Relaxed surfaces of W6MnO12 (R-3)

Miller indices refer to the conventional cell with roughly a = 10.3 Å, c = 7.5 Å. A slab's termination, or an adsorbate's site, needn't be the most stable one. Unless it was free, the lattice is the bulk crystal's, which may come from another functional.

A (21-31) slab (4 Mn, 48 O and 24 W atoms, net moment 12 μB), relaxed in r2SCAN:
76
Lattice="6.4571 0 0 1.1522 11.6042 0 0 0 26.6332" pbc="T T F"
O 5.102 10.147 7.643
O 1.221 5.797 7.889
O 5.398 1.486 7.998
O 3.321 8.055 7.972
O 5.42 4.032 8.437
O 2.683 1.284 8.534
Mn 3.217 5.997 8.616
W 5.17 8.542 8.667
O 2.434 10.785 8.758
W 0.657 4.468 8.893
W 0.361 0.881 9.012
W 4.036 2.587 8.961
O 2.711 4.003 8.954
O 7.048 8.69 9.157
W 4.403 10.963 9.295
O 5.007 6.69 9.417
W 2.647 8.948 9.56
O 0.772 2.533 9.867
O 6.429 11.353 9.885
O 2.568 7.164 10.41
O 0.574 4.974 10.749
O 4.812 2.968 10.853
W 6.217 9.513 10.887
O 2.642 0.311 11.003
W 4.34 7.607 11.102
O 1.802 9.801 11.269
Mn 4.505 0.891 11.688
O 6.249 7.682 11.728
W 0.334 3.165 11.756
W 3.681 10.113 11.773
O 4.402 5.722 11.927
O 2.274 3.418 12.237
O 6.523 1.338 12.361
O 5.6 10.5 12.402
W 6.347 5.667 12.536
W 4.351 3.843 12.649
O 3.767 8.48 12.879
O 1.68 5.886 13.239
O 4.161 1.958 13.395
O 3.226 10.968 13.755
W 1.49 4.001 13.984
W 5.951 2.177 14.097
O 1.394 8.948 14.231
O 5.775 6.506 14.272
O 3.567 4.426 14.396
O 1.439 2.122 14.706
O 6.049 0.161 14.906
W 5.507 4.679 14.877
Mn 1.336 6.953 14.946
W 3.312 9.335 14.86
O 5.192 9.647 15.365
W 1.501 0.237 15.532
O 3.199 7.533 15.63
W 7.233 9.935 15.746
O 1.029 4.876 15.781
O 5.267 2.87 15.884
O 3.273 0.68 16.223
O 7.021 8.095 16.748
O 5.069 5.311 16.766
W 4.346 10.5 17.073
O 0.834 1.154 17.217
W 2.59 8.486 17.339
O 6.402 10.758 17.476
W 5.48 6.962 17.622
W 5.184 3.376 17.741
O 3.13 3.84 17.679
W 1.805 5.257 17.672
O 4.559 8.663 17.875
Mn 2.624 1.847 18.017
W 1.823 10.906 17.966
O 3.158 6.56 18.099
O 0.421 3.812 18.197
O 6.9 6.358 18.636
O 4.62 2.047 18.744
O 3.673 11.393 18.662
O 1.891 9.301 18.99

A (3-1-21) slab (4 Mn, 48 O and 24 W atoms, net moment 13.5 μB), relaxed in r2SCAN:
76
Lattice="6.4571 0 0 -1.1522 11.6042 0 0 0 26.6572" pbc="T T F"
O 0.465 8.909 6.793
O 3.768 9.078 6.947
W 5.405 9.425 7.625
W 2.111 8.299 7.959
O -0.517 11.375 8.005
O 3.16 1.07 8.093
O 5.115 5.772 8.166
W 1.355 1.63 8.42
O 5.997 2.411 8.457
O 1.9 3.564 8.514
Mn -0.004 4.42 8.483
O 0.721 7.355 8.89
W 5.361 7.227 9.182
O 3.379 7.581 9.354
O 5.418 9.383 9.541
O 1.471 10.536 9.857
W 3.229 0.801 10.022
O 5.277 0.276 10.081
W -0.411 11.273 10.073
O 4.039 2.627 10.388
W 6.105 2.079 10.485
W 2.112 3.223 10.468
O 0.218 3.937 10.551
O 2.593 5.266 11
O 5.115 6.781 11.117
W 3.115 7.181 11.443
O 1.332 7.909 11.62
O 3.691 9.088 11.763
Mn 1.75 10 11.912
O -0.225 10.884 11.922
O 3.362 0.429 12.022
W 1.598 1.196 12.137
O 6.105 1.628 12.446
O 2.106 3.094 12.476
O 4.458 4.432 12.814
W 2.542 5.111 13.033
O 0.623 5.672 13.104
W 5.018 6.256 13.077
W 1.439 7.476 13.58
O -0.623 8.059 13.554
W 3.915 8.62 13.624
O 1.999 9.299 13.843
O 1.504 0.499 14.212
O 4.351 10.637 14.181
W 6.011 0.931 14.52
O 4.247 1.698 14.635
O 0.225 2.847 14.735
Mn 4.707 3.731 14.745
O 2.766 4.643 14.894
O 5.125 5.822 15.037
W 3.342 6.55 15.214
O 1.342 6.951 15.54
O 3.864 8.465 15.657
O -0.218 9.794 16.107
W 1.504 0.048 16.173
W 4.345 10.509 16.189
O 2.418 11.105 16.269
W 4.38 1.326 16.635
O 2.333 1.851 16.576
W 0.411 2.458 16.585
O 4.986 3.195 16.8
O 1.039 4.348 17.116
O 3.078 6.151 17.303
W 1.096 6.504 17.475
O 5.736 6.376 17.767
O 4.557 10.167 18.143
W 6.254 0.497 18.237
Mn 0.004 9.311 18.174
O 0.46 11.32 18.2
O 1.342 7.959 18.492
O 4.449 1.057 18.564
O 0.517 2.356 18.652
W 4.346 5.433 18.698
W 1.052 4.306 19.032
O 2.689 4.654 19.71
O -0.465 4.822 19.865

A (12-32) slab (5 Mn, 60 O and 30 W atoms, net moment 21 μB), relaxed in r2SCAN:
95
Lattice="7.7815 0 0 -2.9347 11.8029 0 0 0 27.1842" pbc="T T F"
O -0.909 11.138 6.657
O 3.781 1.676 7.076
W 0.568 11.638 7.867
W 2.198 2.255 7.972
O 0.375 9.443 8.129
W -1.581 10.313 8.232
O 0.56 1.557 8.291
O 6.546 3.697 8.378
O 4.853 6.129 8.609
Mn 4.832 2.386 8.72
O 2.953 8.728 8.696
O -1.942 8.523 8.89
O 2.081 11.433 8.984
O 1.667 3.79 9.086
O 0.002 6.395 9.168
W 0.965 8.038 9.193
O 4.692 10.922 9.152
W 4.161 7.49 9.571
W 6.246 5.078 9.747
W -0.079 2.838 9.796
O 2.396 6.65 9.904
O 4.617 3.988 10.135
W 3.182 10.343 10.083
O 6.126 1.805 10.197
W 1.064 5.133 10.569
O 1.663 9.165 10.662
Mn -1.356 8.608 10.807
O 4.319 8.88 10.935
O 0.04 11.276 10.892
O 5.677 6.594 11.025
O 1.137 1.854 11.06
W 5.662 3.231 11.583
O 2.681 11.272 11.759
O 2.103 4.284 11.938
O 4.078 1.912 11.952
O 0.639 6.53 11.953
W 2.464 0.698 12.24
W 0.978 10.251 12.307
W 0.43 3.168 12.389
W -0.948 5.491 12.352
O -0.628 9.18 12.527
O -2.135 11.481 12.56
O 6.639 2.04 12.892
O 5.222 4.509 13.074
W 5.015 0.674 13.295
O 3.676 6.669 13.45
O 1.751 2.067 13.619
Mn 1.912 5.606 13.592
O 2.073 9.145 13.565
O 0.148 4.542 13.735
W -1.191 10.537 13.89
O -1.398 6.703 14.111
O 4.967 9.171 14.292
O 3.025 11.533 14.624
O 4.452 2.032 14.657
W 4.773 5.721 14.832
W 3.394 8.043 14.796
W 2.846 0.96 14.877
W 1.36 10.513 14.945
O 3.185 4.682 15.231
O 1.721 6.927 15.247
O -0.254 9.3 15.233
O -1.791 11.743 15.425
W -1.838 7.98 15.601
O 2.687 9.357 16.125
O -0.495 2.331 16.249
O 5.929 4.618 16.159
O 0.85 11.738 16.292
Mn 5.181 2.603 16.377
O 2.161 2.047 16.522
W 2.761 6.078 16.615
O -0.793 7.224 17.049
O -2.302 9.407 16.987
W 0.642 0.868 17.101
O 1.428 4.562 17.281
W 5.36 6.134 17.437
W 3.903 8.374 17.389
W -0.337 3.721 17.614
O 6.914 0.29 18.032
W 2.859 3.174 17.992
O 3.822 4.816 18.016
O 2.157 7.421 18.099
O -1.191 11.581 18.201
O 5.766 2.688 18.294
O 0.872 2.483 18.488
Mn -1.007 8.826 18.464
O -1.028 5.083 18.575
O 5.06 7.514 18.807
O 3.265 9.654 18.893
W 5.405 0.899 18.952
O 3.45 1.768 19.055
W 1.627 8.957 19.212
W 0.321 11.376 19.318
O 0.044 9.535 20.109
O 4.733 0.074 20.527

A (4-1-32) slab (5 Mn, 60 O and 30 W atoms, net moment 25.5 μB), relaxed in r2SCAN with the first 19 atoms held:
95
Lattice="6.4571 0 0 0.6161 17.2744 0 0 0 23.4219" pbc="T T F"
O 5.159 2.361 11.506
W 3.38 3.093 11.546
O 2.751 1.171 11.606
O 3.899 5.038 11.602
W 0.327 8.279 11.557
O 2.095 14.272 11.615
Mn 4.689 0.293 11.711
O 6.225 6.442 11.682
O 2.406 7.737 11.726
O 1.131 10.124 11.696
W 5.664 10.718 11.659
O 3.769 11.419 11.74
O 1.441 3.589 11.807
W 4.33 7.143 11.763
O 6.095 12.823 11.82
O 0.786 16.69 11.816
W 3.209 9.583 11.865
W 6.614 14.768 11.876
O 4.835 15.5 11.916
O 6.202 9.213 5.086
O 3.08 12.582 6.578
W 6.629 9.442 6.717
O 0.699 11.173 6.941
O 5.981 13.638 6.907
O 4.49 15.878 6.99
O 0.86 16.864 7.043
O 1.527 8.335 7.098
W 1.387 13.027 7.393
W 3.859 14.097 7.479
O 5 2.368 7.574
O 3.821 4.877 7.646
W 2.604 16.327 7.606
O 2.539 1.088 7.693
O 5.164 9.031 7.743
W 3.167 3.062 7.776
O 1.337 3.69 7.76
W 6.612 15.246 7.805
Mn 2.175 7.542 8.789
O 1.579 12.542 9.217
O 3.997 13.669 9.345
W 2.159 14.529 9.447
W 5.044 2.399 9.474
O 2.693 16.506 9.524
O 4.448 0.547 9.631
O 5.84 4.261 9.611
W 3.912 4.846 9.557
O 2.044 5.615 9.613
O 0.431 8.281 9.65
W 2.569 1.312 9.697
O 0.661 1.881 9.676
W 1.449 3.765 9.68
O 4.249 7.009 9.681
O 3.098 9.572 9.747
O 5.458 10.864 9.726
Mn 3.433 11.688 9.703
O 6.671 14.999 9.736
W 4.975 8.923 9.783
W 5.019 8.938 13.639
O 3.322 2.862 13.686
Mn 6.561 6.173 13.719
O 4.536 6.998 13.696
O 0.438 8.289 13.675
O 5.745 10.852 13.741
W 2.088 14.096 13.742
O 2.876 15.98 13.746
W 0.967 16.549 13.725
O 4.93 0.04 13.791
O 3.105 9.58 13.772
O 1.492 12.246 13.809
O 4.154 13.6 13.811
O 0.844 1.355 13.898
W 6.082 13.015 13.865
W 4.949 15.462 13.948
W 1.378 3.332 13.975
O 5.997 4.192 14.077
O 1.958 5.319 14.205
Mn 1.361 10.319 14.633
W 3.382 2.615 15.617
W 6.826 14.799 15.646
O 4.83 8.83 15.679
O 2.2 14.171 15.662
O 0.998 16.773 15.729
W 0.932 1.534 15.816
O 6.173 12.985 15.776
O 4.994 15.493 15.848
W 6.135 3.764 15.943
W 2.149 4.835 16.029
O 2.01 9.526 16.324
O 2.677 0.998 16.379
O 5.503 1.983 16.432
O 4.013 4.223 16.514
O 2.837 6.688 16.481
W 3.365 8.419 16.705
O 0.457 5.279 16.843
O 3.792 8.648 18.336
